Relaxed structures: amorphous SiO2/HfO2 with an oxide layer of 75% Sc and 25% Cs

Each slab has the added oxide between SiO2 below and HfO2 above. Learned potentials melted, quenched and relaxed it. DFT then relaxed only its middle, for up to 12 steps.

A slab (Cs2Hf24O106Sc6Si24), relaxed in r2SCAN:
162
Lattice="10.5 0 0 0 10.5 0 0 0 29" pbc="T T F"
O 7.549 8.555 5.153
O 9.002 6.321 5.335
O 10.416 8.448 5.29
O 5.518 10.246 5.498
O 6.22 2.295 5.685
Si 8.935 7.883 5.694
O 3.552 1.296 5.795
O 8.865 1.651 5.878
O 2.024 6.709 5.947
O 2.268 9.375 5.907
O 0.997 1.225 6.023
O 8.237 4.099 6.144
O 0.493 4.634 6.093
Si 5.123 1.172 6.175
Si 1.264 8.144 6.194
Si 6.49 9.203 6.232
Si 2.34 0.419 6.429
Si 7.66 2.62 6.397
Si 9.44 5.14 6.363
Si 10.136 1.412 6.848
Si 1.809 5.321 6.814
O 3.163 4.462 7.116
O 5.609 8.139 7.088
O 8.773 8.165 7.303
O 7.305 10.165 7.28
O 9.89 0.076 7.726
O 0.75 8.021 7.743
O 5.156 1.197 7.813
O 9.471 5.821 7.84
O 10.246 2.674 7.877
O 2.434 0.303 8.039
O 7.465 2.416 8.001
Si 8.641 9.618 8.005
O 1.423 5.681 8.366
O 5.323 3.706 8.513
Si 4.047 4.688 8.508
O 4.529 6.225 8.519
Si 0.167 6.698 8.539
Si 5.025 7.752 8.564
Si 6.013 2.256 8.71
O 3.753 8.69 8.98
Si 2.823 9.961 9.368
Si 0.077 2.649 9.515
O 1.546 3.328 9.496
O 6.296 7.803 9.577
O 8.422 9.418 9.629
O 10.379 1.187 10.047
O 3.656 4.407 10.071
O 10.23 7.038 10.071
O 1.557 9.41 10.135
O 3.72 0.496 10.235
O 5.949 1.928 10.287
Si 2.166 4.321 10.63
Si 7.124 8.799 10.561
O 9.839 3.576 10.688
Cs 7.173 5.074 10.825
Sc 10.336 9.949 10.797
O 1.838 5.899 10.915
O 6.11 9.991 10.871
Si 5.099 0.72 11.004
Si 0.501 6.593 11.489
O 7.697 8.167 11.88
O 1.669 3.645 12.022
Si 0.016 3.821 12.208
O 10.216 5.456 12.352
O 0.741 7.88 12.391
O 4.692 0.909 12.56
O 0.157 10.359 12.638
O 2.668 9.599 13.014
Si 1.101 9.243 13.283
O 6.778 4.334 13.374
O 10.123 2.973 13.461
Si 4.059 10.242 13.534
O 5.107 9.025 13.79
Sc 7.164 8.338 13.94
O 8.011 6.51 14.493
O 8.207 9.883 14.457
Cs 4.227 3.396 14.609
Si 7.361 4.975 14.679
O 0.696 8.983 14.816
O 3.857 0.3 15.046
Sc 10.223 3.063 15.445
O 8.765 4.358 15.379
O 6.269 8.181 15.839
Hf 9.631 9.873 15.754
O 6.335 4.879 15.929
Sc 9.708 6.124 15.895
O 0.225 1.147 16.04
O 0.89 4.628 15.992
Hf 4.54 9.132 15.999
O 9.178 8.014 16.33
O 3.021 8.111 16.66
Hf 7.437 7.871 17.433
O 8.471 6.022 17.525
O 8.06 10.018 17.556
O 5.281 9.996 17.652
O 7.921 2.714 17.771
O 5.411 2.844 17.771
O 0.014 2.983 17.824
Sc 6.84 4.529 17.8
O 0.588 6.483 17.837
O 0.154 9.75 17.777
Hf 1.134 1.162 17.919
Hf 1.415 4.513 17.981
O 5.959 6.523 18.02
Hf 1.627 8.296 18.133
Sc 6.731 1.146 18.164
O 2.513 2.63 18.258
O 2.551 10.289 18.469
O 3.262 5.026 18.624
Hf 4.25 3.074 19.256
O 8.311 8.026 19.318
Hf 9.147 2.846 19.363
Hf 9.506 6.301 19.352
Hf 4.561 6.45 19.372
O 3.098 7.933 19.404
Hf 4.274 9.763 19.408
Hf 9.26 9.84 19.355
O 8.291 4.647 19.586
O 8.09 1.037 19.697
O 0.183 1.114 19.709
O 5.179 1.151 19.777
O 0.4 4.688 19.778
O 0.298 8.182 19.845
O 5.487 4.617 19.853
O 5.545 8.258 19.902
O 4.326 2.903 21.491
O 9.578 2.906 21.481
O 4.327 6.399 21.49
O 9.579 6.398 21.48
O 4.331 9.899 21.489
O 9.582 9.898 21.48
O 1.606 2.894 21.683
O 6.853 2.898 21.686
O 1.606 6.394 21.685
O 6.855 6.397 21.686
O 1.609 9.895 21.68
O 6.856 9.897 21.681
Hf 0.496 1.143 21.965
Hf 5.743 1.147 21.974
Hf 0.493 4.645 21.968
Hf 5.741 4.648 21.976
Hf 0.496 8.143 21.965
Hf 5.744 8.148 21.974
Hf 3.077 2.893 23.075
Hf 8.331 2.897 23.068
Hf 3.078 6.393 23.075
Hf 8.332 6.396 23.069
Hf 3.078 9.893 23.072
Hf 8.332 9.896 23.066
O 4.374 1.147 23.446
O 9.626 1.149 23.435
O 4.372 4.648 23.449
O 9.624 4.65 23.442
O 4.374 8.146 23.446
O 9.626 8.146 23.437
O 1.932 1.142 23.496
O 7.187 1.146 23.496
O 1.931 4.642 23.498
O 7.184 4.647 23.499
O 1.932 8.145 23.496
O 7.186 8.148 23.497

A slab (Cs2Hf24O106Sc6Si24), relaxed in r2SCAN:
162
Lattice="10.5 0 0 0 10.5 0 0 0 29" pbc="T T F"
O 6.747 2.186 5.245
O 5.884 4.93 5.159
O 7.482 9.965 5.312
O 4.007 6.961 5.444
O 6.456 7.503 5.457
O 4.28 2.982 5.608
O 2.395 1.121 5.728
O 2.08 8.963 5.652
Si 5.82 3.424 5.815
O 1.711 3.65 5.811
O 1.597 6.34 5.781
Si 5.43 6.338 5.887
Si 7.099 0.85 6.112
Si 2.645 7.499 6.133
Si 7.484 8.54 6.123
Si 2.865 2.581 6.248
O 9.919 5.189 6.231
O 8.898 7.745 6.17
Si 1.023 4.974 6.423
Si 1.762 10.338 6.482
O 0.201 0.15 6.812
O 5.765 0.5 7.012
O 8.332 1.097 7.132
Si 9.241 6.435 7.06
O 6.34 3.605 7.356
O 5.428 6.012 7.502
O 2.886 7.628 7.738
O 7.07 8.876 7.671
O 3.097 2.569 7.848
O 7.943 5.783 7.752
Si 9.657 0.679 7.942
O 2.472 10.2 7.926
O 1.308 4.886 8.025
Si 6.574 5.019 8.139
O 10.321 6.966 8.181
Si 6.027 9.979 8.262
O 10.076 2.051 8.736
Si 3.154 8.936 8.66
O 4.735 9.194 8.79
O 9.406 9.982 9.005
Si 0.513 5.821 9.075
O 6.651 0.338 9.443
Si 3.169 2.489 9.438
O 6.615 4.757 9.717
O 9.8 5.014 9.798
O 3.854 1.151 10.075
O 1.711 2.595 10.077
O 3.973 3.718 10.12
O 1.324 6.553 10.239
O 2.653 8.802 10.173
Si 0.216 2.108 10.284
Si 9.578 9.939 10.618
O 7.281 2.421 10.846
O 0.18 0.607 10.925
Si 6.963 0.828 10.93
Si 6.878 3.965 11.095
O 9.965 8.437 11.086
O 10.128 3.138 11.41
Si 9.659 4.687 11.384
O 8.233 10.437 11.396
Si 0.548 7.267 11.485
Si 4.108 0.901 11.681
Si 4.044 3.863 11.748
Si 3.026 8.646 11.768
O 5.691 0.611 11.894
O 8.105 4.691 11.921
O 5.618 4.128 12.076
O 10.279 5.985 12.185
O 4.206 7.678 12.152
O 3.222 10.204 12.264
O 3.719 2.34 12.411
O 3.106 4.906 12.427
O 1.631 8.013 12.394
Hf 4 6.363 13.779
Cs 0.056 9.794 14.332
O 0.901 2.261 14.353
Sc 8 5.418 14.373
O 5.818 6.475 14.444
Sc 2.755 2.839 14.469
O 9.749 4.692 14.847
O 2.909 7.404 14.936
O 3.535 4.632 14.969
O 6.816 4.296 15.409
O 4.205 1.933 15.505
O 8.261 2.03 15.454
O 2.524 10.065 15.675
Hf 10.114 2.825 15.774
O 8.203 6.619 15.917
O 8.119 9.378 15.964
Sc 5.972 2.648 16.115
Sc 6.099 6.003 16.428
Sc 10.203 5.997 16.523
O 1.976 2.95 16.734
Hf 2.792 8.382 16.699
Hf 8.198 0.543 16.872
Hf 3.226 4.784 16.956
O 0.866 7.949 16.967
Hf 2.936 0.935 17.057
O 4.238 6.565 17.125
O 10.012 1.357 17.283
O 10.021 4.094 17.391
O 1.52 5.605 17.405
O 6.389 1.154 17.486
O 5.208 4.026 17.469
Sc 8.216 8.118 17.544
O 4.235 9.856 17.649
O 6.508 7.242 18
O 1.59 0.072 18.171
O 9.537 6.829 18.245
O 8.66 9.951 18.55
O 3.85 1.738 18.759
Hf 0.976 3.796 18.798
O 2.945 4.196 18.949
O 2.887 7.715 18.858
Hf 0.894 7.264 19.032
Hf 5.278 0.358 19.103
Hf 10.453 0.28 19.192
Hf 4.835 7.303 19.252
Cs 8.151 4.628 19.353
Hf 4.725 3.55 19.493
O 0.504 2.147 19.827
O 0.665 5.413 19.899
O 5.445 5.465 19.869
O 0.481 8.97 19.925
O 5.672 9.019 19.885
O 6.041 2.093 19.954
O 4.488 0.26 21.56
O 9.736 0.263 21.558
O 4.484 3.749 21.562
O 9.733 3.75 21.568
O 4.486 7.25 21.556
O 9.735 7.248 21.558
O 1.761 0.253 21.749
O 1.757 7.247 21.747
O 7.011 0.256 21.756
O 1.758 3.749 21.762
O 7.009 3.753 21.765
O 7.008 7.254 21.753
Hf 0.641 2 22.048
Hf 0.641 5.497 22.047
Hf 5.893 5.502 22.045
Hf 0.645 9 22.035
Hf 5.896 9.004 22.043
Hf 5.893 2.004 22.05
Hf 3.227 0.249 23.14
Hf 8.48 0.254 23.143
Hf 3.228 3.748 23.145
Hf 3.226 7.247 23.135
Hf 8.477 7.253 23.14
Hf 8.477 3.752 23.151
O 4.517 2.002 23.519
O 9.769 1.999 23.522
O 4.517 5.501 23.512
O 9.768 5.504 23.519
O 4.517 9.001 23.507
O 9.769 9.004 23.502
O 2.078 1.996 23.574
O 7.329 2.002 23.579
O 2.079 5.503 23.571
O 7.327 5.508 23.573
O 2.078 8.998 23.56
O 7.33 9.003 23.571

A slab (Cs2Hf24O106Sc6Si24), relaxed in r2SCAN:
162
Lattice="10.5 0 0 0 10.5 0 0 0 29" pbc="T T F"
O 0.84 8.941 5.256
O 9.098 7.178 5.499
O 3.725 9.862 5.519
O 5.346 7.885 5.575
O 6.382 10.398 5.71
O 1.665 0.791 5.823
O 8.989 4.465 5.761
O 8.192 1.866 5.916
O 2.261 3.598 5.987
O 4.191 5.452 5.952
O 6.791 5.821 5.976
Si 9.937 8.491 6.035
Si 2.143 9.735 5.96
Si 5.168 9.394 6.143
O 8.937 9.77 6.125
Si 8.383 5.905 6.245
Si 7.77 0.373 6.424
Si 5.375 6.476 6.374
Si 1.586 2.216 6.585
Si 9.028 3.075 6.613
O 0.037 2.566 6.791
Si 2.922 4.879 6.779
O 1.899 6.135 7.018
O 2.336 8.826 7.321
O 10.449 7.977 7.49
Si 1.474 7.513 7.798
O 5.347 9.317 7.772
O 8.534 5.994 7.87
O 7.542 0.557 8.019
O 2.355 1.893 7.972
O 5.153 6.781 7.971
O 8.458 3.424 8.111
O 5.835 2.723 8.186
O 3.437 4.273 8.21
Si 6.933 1.845 8.759
Si 5.214 8.133 8.886
Si 2.932 2.97 9.025
Si 8.52 4.809 8.981
O 1.609 7.389 9.419
O 3.872 8.424 9.732
O 9.867 4.345 9.819
O 6.396 8.142 9.95
O 4 2.374 10.04
O 1.807 3.661 9.967
O 7.499 5.184 10.164
O 7.362 1.532 10.279
O 1.608 9.901 10.329
Si 2.385 8.473 10.382
O 0.277 1.704 10.515
Si 0.37 3.351 10.634
O 5.184 0.481 11.273
Si 1.141 0.587 11.367
Si 6.79 0.64 11.518
Si 4.101 1.663 11.475
Cs 3.841 5.321 11.487
Si 6.393 8.299 11.575
Si 7.643 5.474 11.802
O 7.335 9.635 11.795
O 2.614 1.222 11.921
O 2.512 8.024 11.935
O 6.872 6.874 12.113
O 0.416 3.701 12.185
O 5.002 8.516 12.31
O 6.755 4.273 12.446
O 9.058 5.713 12.448
O 4.722 2.683 12.565
O 0.499 0.182 12.754
O 7.094 1.586 12.779
Si 6.245 2.931 13.18
Si 3.63 8.265 13.167
Si 0.19 3.677 13.804
O 3.754 6.908 14.015
O 3.35 9.623 13.99
Sc 1.863 0.734 14.219
O 9.209 3.256 14.281
Sc 9.493 6.32 14.306
O 1.321 2.683 14.412
O 0.553 5.123 14.478
O 6.203 2.957 14.744
Cs 8.602 0.386 15.096
O 9.302 8.038 15.381
O 3.364 1.501 15.625
O 8.19 5.634 15.626
O 1.32 10.194 15.786
O 4.006 4.21 15.998
Hf 3.779 6.346 16.044
O 2.418 7.865 16.149
Sc 3.392 9.844 16.108
Sc 8.669 3.748 16.166
O 5.737 7.213 16.169
Hf 5.076 2.382 16.317
Sc 1.989 3.535 16.271
Sc 0.503 8.403 16.59
Hf 7.649 7.339 16.684
O 5.283 0.247 16.848
O 10.446 3.071 16.892
O 7.28 2.607 17.019
O 2.007 5.41 17.094
O 9.879 6.825 17.684
O 7.599 9.179 17.828
O 3.443 9.303 18.05
O 4.026 6.653 18.087
O 2.16 2.77 18.163
O 5.131 2.713 18.305
O 0.14 9.601 18.257
O 7.338 6.295 18.375
Hf 5.316 9.975 18.701
Hf 0.064 2.748 18.845
O 8.874 4.014 18.875
Hf 7.259 2.677 19.032
Hf 2.262 5.965 18.994
O 9.008 1.397 19.076
Hf 5.487 6.144 19.278
Hf 9.189 6.136 19.342
Hf 1.997 9.815 19.291
Hf 8.834 9.76 19.256
Hf 3.555 2.669 19.516
O 3.804 0.649 19.592
O 6.502 0.811 19.687
O 0.753 4.663 19.691
O 3.736 4.739 19.677
O 1.584 7.833 19.673
O 5.754 8.096 19.731
O 1.068 1.075 19.801
O 6.369 4.388 19.824
O 9.143 7.982 20.031
O 2.411 2.714 21.369
O 7.659 2.725 21.361
O 2.413 6.22 21.368
O 7.662 6.211 21.361
O 2.409 9.716 21.369
O 7.657 9.713 21.36
O 5.133 2.718 21.556
O 10.385 2.718 21.555
O 5.136 6.217 21.553
O 10.388 6.219 21.56
O 5.131 9.718 21.556
O 10.383 9.718 21.555
Hf 6.249 0.968 21.844
Hf 6.256 4.468 21.846
Hf 6.251 7.968 21.843
Hf 1.002 0.968 21.851
Hf 1.005 4.468 21.851
Hf 1.004 7.969 21.853
Hf 8.917 2.717 22.945
Hf 3.673 6.216 22.949
Hf 8.917 6.215 22.947
Hf 8.915 9.716 22.944
Hf 3.67 2.716 22.951
Hf 3.667 9.716 22.952
O 2.376 0.966 23.323
O 7.626 0.969 23.309
O 2.381 4.469 23.321
O 7.628 4.47 23.322
O 2.379 7.969 23.325
O 7.627 7.965 23.313
O 4.819 0.967 23.376
O 10.066 0.967 23.373
O 4.823 4.467 23.374
O 10.07 4.466 23.375
O 4.821 7.966 23.372
O 10.067 7.969 23.376

A slab (Cs2Hf24O106Sc6Si24), relaxed in r2SCAN:
162
Lattice="10.5 0 0 0 10.5 0 0 0 29" pbc="T T F"
O 9.739 0.756 5.154
O 1.187 9.284 5.284
O 9.006 8.667 5.482
O 8.738 3.546 5.581
O 8.251 6.157 5.565
Si 10.173 9.781 5.74
O 2.245 6.961 5.941
O 3.973 8.956 5.883
O 6.047 0.08 5.999
Si 9.345 2.083 6.065
O 5.645 2.652 6.09
O 3.972 4.904 6.09
O 6.487 8.022 6.152
Si 2.411 8.58 6.155
Si 8.047 7.609 6.279
Si 8.325 4.835 6.502
O 3.032 2.526 6.608
Si 5.438 9.182 6.558
O 0.265 2.458 6.731
Si 4.377 3.445 6.722
Si 6.451 1.424 6.803
O 8.058 1.578 6.925
Si 2.793 5.747 6.869
O 1.712 4.614 7.341
O 6.914 4.845 7.349
Si 1.647 2.975 7.363
O 10.213 9.863 7.361
O 9.506 5.06 7.615
O 2.159 9.079 7.691
O 8.411 7.379 7.888
O 3.34 6.514 8.181
O 5.422 9.258 8.201
O 5.941 1.275 8.335
O 4.755 3.789 8.282
O 0.404 7.352 8.284
Si 0.667 8.96 8.305
Si 9.608 6.411 8.513
Si 6.05 4.673 8.73
O 1.731 2.239 8.792
Si 5.149 0.075 9.177
O 3.518 0.154 9.364
O 5.469 6.015 9.489
Si 3.936 6.627 9.664
O 9.73 2.861 9.79
O 7.136 3.904 9.757
O 1.081 9.4 9.81
O 9.209 6.355 10.035
Si 0.823 2.567 10.134
O 3.628 8.152 10.116
Si 2.713 9.502 10.211
Cs 8.549 9.923 10.267
O 5.74 0.003 10.649
Si 8.407 3.349 10.684
O 1.433 3.897 10.767
O 3.166 5.754 10.772
O 1.001 1.364 11.17
O 8.058 2.049 11.574
Si 1.908 5.173 11.591
Si 9.466 6.031 11.615
O 8.879 4.516 11.722
O 0.595 6.117 11.744
O 2.654 9.899 11.779
Si 1.931 0.795 12.42
Sc 4.882 0.408 12.472
O 8.711 7.065 12.562
O 3.267 1.606 12.744
Si 7.776 1.508 13.143
O 2.443 4.855 13.085
O 6.177 1.6 13.268
O 5.589 9.226 13.343
O 8.369 10.483 13.311
O 0.921 0.488 13.604
Sc 7.758 8.515 13.668
O 8.468 2.51 14.187
Cs 5.612 4.471 14.284
Si 1.605 5.207 14.435
O 1.127 6.798 14.474
O 0.247 4.37 14.572
O 3.921 7.63 14.84
Si 5.263 8.552 14.812
O 6.567 7.589 14.927
Sc 10.313 10.143 14.973
O 9.227 8.438 15.054
Sc 9.828 6.584 15.435
Sc 9.569 3.16 15.604
O 2.472 5.183 15.779
O 1.448 9.298 15.932
O 5.1 9.738 15.893
O 8.617 5.007 15.989
Hf 2.44 7.432 16.074
O 9.641 0.908 16.435
O 0.464 6.674 17.149
O 10.228 3.764 17.643
O 3.217 8.71 17.648
O 3.348 0.809 17.682
O 6.771 0.962 17.661
O 3.419 6.273 17.693
O 6.949 8.956 17.742
O 6.644 3.679 17.757
O 6.628 6.189 17.787
Hf 1.7 10.091 17.821
Hf 5.144 10.228 17.835
O 3.388 3.692 17.861
Sc 1.686 4.988 17.949
O 10.268 9.245 17.937
Hf 8.501 10.3 17.94
Hf 8.255 4.945 17.95
Hf 5.001 5.008 18.272
O 1.275 1.273 18.971
O 8.746 6.536 19.1
Hf 3.243 2.255 19.199
Hf 6.839 7.659 19.241
Hf 10.408 7.687 19.215
O 8.692 1.278 19.279
Hf 6.744 2.291 19.251
Hf 10.296 2.579 19.304
Hf 3.324 7.555 19.341
O 5.029 1.224 19.451
O 1.548 6.457 19.46
O 5.064 8.981 19.584
O 1.529 3.724 19.715
O 8.49 3.789 19.699
O 5.031 6.431 19.694
O 1.665 9.042 19.675
O 8.512 9.011 19.746
O 5.091 3.714 19.797
O 3.314 2.606 21.383
O 6.802 2.603 21.386
O 10.289 2.605 21.38
O 3.324 7.858 21.376
O 6.814 7.855 21.381
O 10.304 7.856 21.378
O 3.312 5.133 21.579
O 6.808 5.134 21.584
O 10.306 5.131 21.578
O 3.309 10.385 21.569
O 6.808 10.385 21.578
O 10.305 10.384 21.571
Hf 1.556 4.025 21.863
Hf 5.059 4.02 21.872
Hf 8.553 4.019 21.869
Hf 1.558 9.274 21.856
Hf 5.06 9.27 21.86
Hf 8.555 9.27 21.862
Hf 3.306 1.356 22.964
Hf 6.804 1.357 22.971
Hf 10.301 1.357 22.963
Hf 3.314 6.611 22.964
Hf 6.812 6.61 22.971
Hf 10.31 6.609 22.964
O 1.548 2.655 23.33
O 5.053 2.653 23.349
O 8.547 2.654 23.347
O 1.565 7.909 23.327
O 5.064 7.907 23.339
O 8.56 7.906 23.341
O 1.555 0.216 23.381
O 5.051 0.21 23.387
O 8.556 0.21 23.389
O 1.56 5.469 23.387
O 5.059 5.465 23.395
O 8.563 5.463 23.393

A slab (Cs2Hf24O106Sc6Si24), relaxed in r2SCAN:
162
Lattice="10.5 0 0 0 10.5 0 0 0 29" pbc="T T F"
O 8.508 2.124 5.285
O 2.84 7.321 5.335
O 8 7.351 5.296
O 0.157 7.94 5.253
O 0.565 1.267 5.44
O 2.162 9.77 5.45
O 5.884 2.443 5.525
O 5.411 6.386 5.5
O 3.276 1.653 5.656
O 7.429 4.682 5.654
O 9.048 9.944 5.651
Si 1.643 8.293 5.833
Si 9.534 1 5.918
Si 9.2 8.319 5.902
Si 7.337 3.072 5.959
Si 6.974 6.236 5.972
Si 1.981 0.748 6.065
Si 3.934 6.487 6.195
O 3.195 5.057 6.42
Si 4.66 1.943 6.475
O 4.979 0.571 7.29
O 1.437 8.235 7.429
O 9.583 1.3 7.522
O 9.196 7.953 7.505
O 7.467 2.858 7.567
O 4.41 3.12 7.564
O 7.012 6.582 7.573
O 4.149 7.168 7.636
O 1.915 0.639 7.711
Si 3.121 4.091 7.708
O 1.792 3.168 7.84
O 7.395 0.229 8.137
Si 8.22 1.629 8.325
Si 5.835 0.018 8.543
Si 8.152 7.243 8.533
Si 1.863 1.843 8.802
O 5.543 8.941 8.879
O 3.099 4.996 9.043
Si 1.495 8.292 8.973
Si 4.371 7.835 9.08
O 0.909 6.837 9.418
O 0.459 9.428 9.423
O 2.989 8.583 9.532
O 8.376 5.995 9.57
O 8.429 8.454 9.732
O 5.581 0.899 9.848
O 8.562 1.999 9.822
O 0.605 1.67 9.876
O 3.063 2.076 9.855
O 4.62 6.684 10.227
Si 3.545 5.458 10.523
Si 9.796 8.994 10.452
Si 9.773 1.45 10.753
Si 0.772 6.548 11.009
Si 8.531 5.789 11.206
O 9.46 10.392 11.207
O 4.089 4.122 11.252
Si 3.353 2.627 11.385
O 10.157 5.473 11.419
O 2.291 6.097 11.415
Si 5.729 0.881 11.469
O 0.139 8.008 11.514
O 7.822 4.393 11.626
O 6.861 1.942 11.86
O 4.353 1.52 12.041
O 5.98 9.9 11.994
O 9.451 2.246 12.146
O 8.053 7.032 12.086
O 2.126 2.731 12.373
Si 7.954 2.98 12.371
Sc 7.376 8.799 12.852
Cs 3.258 9.134 13.733
O 7.876 3.027 13.972
O 6.229 7.998 14.245
O 8.101 10.172 14.15
Sc 2.062 2.856 14.368
O 0.191 2.811 14.586
Hf 9.347 1.4 14.662
O 2.423 4.733 15.046
O 6.755 5.313 15.102
Cs 10.008 5.627 15.18
O 0.204 0.147 15.258
Si 6.343 6.84 15.418
O 2.738 1.23 15.483
O 6.169 1.308 15.595
Hf 6.776 3.321 15.758
Sc 6.788 9.811 15.766
O 4.77 3.377 15.998
O 4.85 6.79 16.11
O 8.532 2.167 16.325
Hf 3.676 5.092 16.419
O 7.366 7.617 16.408
O 4.864 9.73 16.458
Hf 4.42 1.211 16.639
Hf 1.267 0.241 16.921
O 2.405 9.1 17.2
O 7.379 9.913 17.64
O 7.089 3.883 17.698
O 2.803 6.577 17.705
Sc 4.286 8.215 17.774
O 10.254 9.403 17.76
O 10.056 6.891 17.887
O 2.767 1.202 18.024
O 3.24 3.96 18.019
O 10.188 4.206 18.01
Sc 8.45 8.084 18.061
O 0.096 1.416 18.242
Hf 8.931 2.719 18.257
Sc 1.198 7.923 18.376
O 5.224 1.41 18.616
O 4.961 6.207 18.999
O 7.969 6.425 19.22
Hf 6.555 0.031 19.35
Hf 3.351 2.43 19.42
Hf 6.555 5.029 19.378
Hf 9.902 5.526 19.393
O 8.293 1.249 19.52
Hf 3.022 5.419 19.469
O 5.126 9.091 19.493
Hf 9.977 10.426 19.502
O 1.279 6.355 19.774
O 8.423 3.963 19.932
O 8.399 9.142 19.887
O 1.159 9.248 19.921
O 1.809 3.647 19.981
O 4.838 3.77 19.982
O 3.16 5.118 21.557
O 6.657 5.125 21.555
O 10.158 5.119 21.552
O 3.161 10.367 21.556
O 6.658 10.374 21.553
O 10.155 10.37 21.554
O 3.158 2.589 21.749
O 6.657 2.597 21.747
O 10.159 2.592 21.749
O 10.158 7.842 21.744
O 3.157 7.839 21.75
O 6.658 7.847 21.754
Hf 1.409 3.706 22.039
Hf 4.907 3.71 22.038
Hf 8.408 3.711 22.036
Hf 1.408 8.956 22.036
Hf 4.906 8.959 22.041
Hf 8.409 8.961 22.037
Hf 3.157 1.12 23.141
Hf 6.657 1.124 23.137
Hf 10.156 1.121 23.139
Hf 3.157 6.37 23.142
Hf 6.657 6.373 23.142
Hf 10.157 6.372 23.136
O 1.407 5.076 23.51
O 4.909 5.078 23.513
O 8.408 5.078 23.51
O 1.406 10.326 23.507
O 4.909 10.328 23.514
O 8.408 10.328 23.512
O 1.407 2.268 23.568
O 4.907 2.269 23.565
O 8.406 2.271 23.562
O 1.405 7.519 23.565
O 4.905 7.519 23.569
O 8.411 7.521 23.564

A slab (Cs2Hf24O106Sc6Si24), relaxed in r2SCAN:
162
Lattice="10.5 0 0 0 10.5 0 0 0 30" pbc="T T F"
O 2.934 7.616 5.486
O 2.021 5.082 5.639
O 2.283 10.496 5.854
O 10.009 3.853 6.005
O 4.697 5.555 6.044
Si 3.159 6.142 6.17
O 1.854 2.555 6.259
O 7.084 4.106 6.26
Si 1.091 3.98 6.438
Si 2.674 8.983 6.368
O 6.705 0.15 6.618
Si 2.622 1.268 6.838
O 4.266 1.364 6.826
O 9.384 10.019 6.815
Si 8.585 3.684 6.851
Si 6.032 5.204 6.934
O 4.204 9.258 6.945
Si 5.177 0.056 7.225
O 8.49 2.088 7.195
O 6.965 6.523 7.187
O 1.292 8.655 7.199
Si 8.154 0.487 7.346
O 9.471 7.399 7.418
Si 10.236 8.835 7.611
O 2.877 6.383 7.757
O 1.141 4.42 8.004
O 8.774 4.814 8.032
Si 8.352 6.4 8.05
O 2.164 1.002 8.398
O 5.543 4.683 8.408
Si 2.068 5.465 8.82
O 5.476 10.496 8.788
O 8.065 0.122 8.924
O 10.206 9.215 9.191
O 8.139 6.579 9.613
O 1.125 6.449 9.719
O 3.32 4.948 9.768
Si 4.928 5.242 9.8
Si 2.313 0.87 10.019
O 5.492 6.801 9.958
Si 8.793 9.668 9.983
Si 5.094 0.266 10.307
O 3.85 1.316 10.331
Si 6.969 7.24 10.494
O 7.485 8.757 10.472
O 2.217 9.892 10.733
O 1.139 1.669 10.805
O 4.674 9.328 10.959
O 5.615 4.482 11.058
O 6.285 0.867 11.226
Si 1.234 6.869 11.317
O 9.277 10.232 11.399
O 8.272 4.119 11.461
O 2.722 7.502 11.54
Si 3.243 9.014 11.661
O 0.17 8.029 11.866
Si 6.931 4.772 11.97
O 7.161 6.504 11.968
O 1.005 5.514 12.101
Si 1.068 1.549 12.463
Sc 9.979 4.344 12.454
Si 10.061 9.397 12.561
Si 6.298 0.815 12.84
O 2.591 1.941 12.847
O 0.688 0.011 13.008
O 0.059 2.585 13.121
O 3.513 9.346 13.269
O 5.141 1.8 13.424
O 6.083 9.723 13.353
O 6.658 4.519 13.537
O 7.666 1.184 13.592
O 4.803 7.152 13.777
O 9.068 8.892 13.775
Si 3.711 2.52 13.859
O 9.346 5.433 13.948
Sc 8.227 6.915 13.863
O 3.879 4.134 13.955
Si 4.861 8.736 14.024
Hf 5.205 5.402 14.812
Sc 7.48 2.758 14.981
Sc 7.326 10 15.194
O 3.305 1.973 15.304
O 6.908 6.786 15.306
O 5.39 9.02 15.564
Cs 1.127 4.565 15.71
O 6.068 3.861 15.887
Cs 0.829 0.31 16.029
O 6.652 1.125 15.964
O 9.031 2.794 16.16
Sc 4.671 1.154 16.442
O 4.548 5.932 16.767
O 7.759 9.106 16.953
O 3.492 10.238 16.966
Hf 6.304 7.575 17.136
O 7.119 5.8 17.736
O 4.484 2.581 17.811
Hf 5.835 4.109 17.88
Hf 9.127 2.781 18.12
O 2.245 4.553 18.532
O 9.739 4.745 18.519
O 2.076 7.843 18.489
O 9.304 0.803 18.577
O 0.611 2.632 18.644
O 4.743 7.901 18.608
O 7.257 3.123 18.695
Hf 3.362 6.194 18.719
O 9.754 7.745 18.749
Hf 3.28 9.6 18.776
Sc 2.892 2.547 19.022
Hf 8.642 9.487 19.015
O 7.22 7.897 19.074
O 2.08 0.659 19.17
Hf 8.522 6.173 19.186
O 4.88 5.011 19.496
O 4.974 10.336 19.711
Hf 0.658 4.413 20.082
Hf 0.851 7.851 20.212
O 10.392 9.641 20.207
Hf 0.351 1.158 20.292
Hf 5.779 8.512 20.392
O 2.207 6.138 20.457
O 7.412 10.058 20.55
O 4.252 2.44 20.658
O 1.738 2.797 20.715
O 9.58 2.814 20.687
O 10.028 6.163 20.742
O 2.754 9.02 20.691
O 7.436 5.541 20.754
Hf 5.584 1.071 21.426
Hf 5.626 4.788 21.444
O 4.801 6.832 21.445
O 6.563 3.013 21.758
O 7.162 7.937 21.89
O 1.606 0.751 22.109
O 5.133 9.443 22.111
O 9.617 0.726 22.233
O 1.242 4.607 22.235
O 1.46 7.867 22.249
Hf 2.818 2.615 22.371
Hf 8.423 2.472 22.524
O 3.866 4.433 22.524
Hf 2.76 6.228 22.549
Hf 8.456 6.295 22.489
O 9.503 8.085 22.487
Hf 3.049 9.651 22.558
O 9.112 4.391 22.728
O 4.045 1.075 22.796
O 7.116 0.888 22.892
Hf 8.119 9.594 22.894
O 6.547 5.807 23.269
Hf 5.674 7.671 23.348
O 3.679 7.818 23.609
Hf 0.425 0.824 23.822
Hf 0.249 4.439 23.929
Hf 0.363 7.977 23.948
O 1.637 2.656 24.034
O 9.633 2.474 24.216
O 1.718 9.703 24.188
O 1.629 6.082 24.257
O 9.653 6.265 24.269
O 6.949 8.798 24.299
O 9.691 9.735 24.373
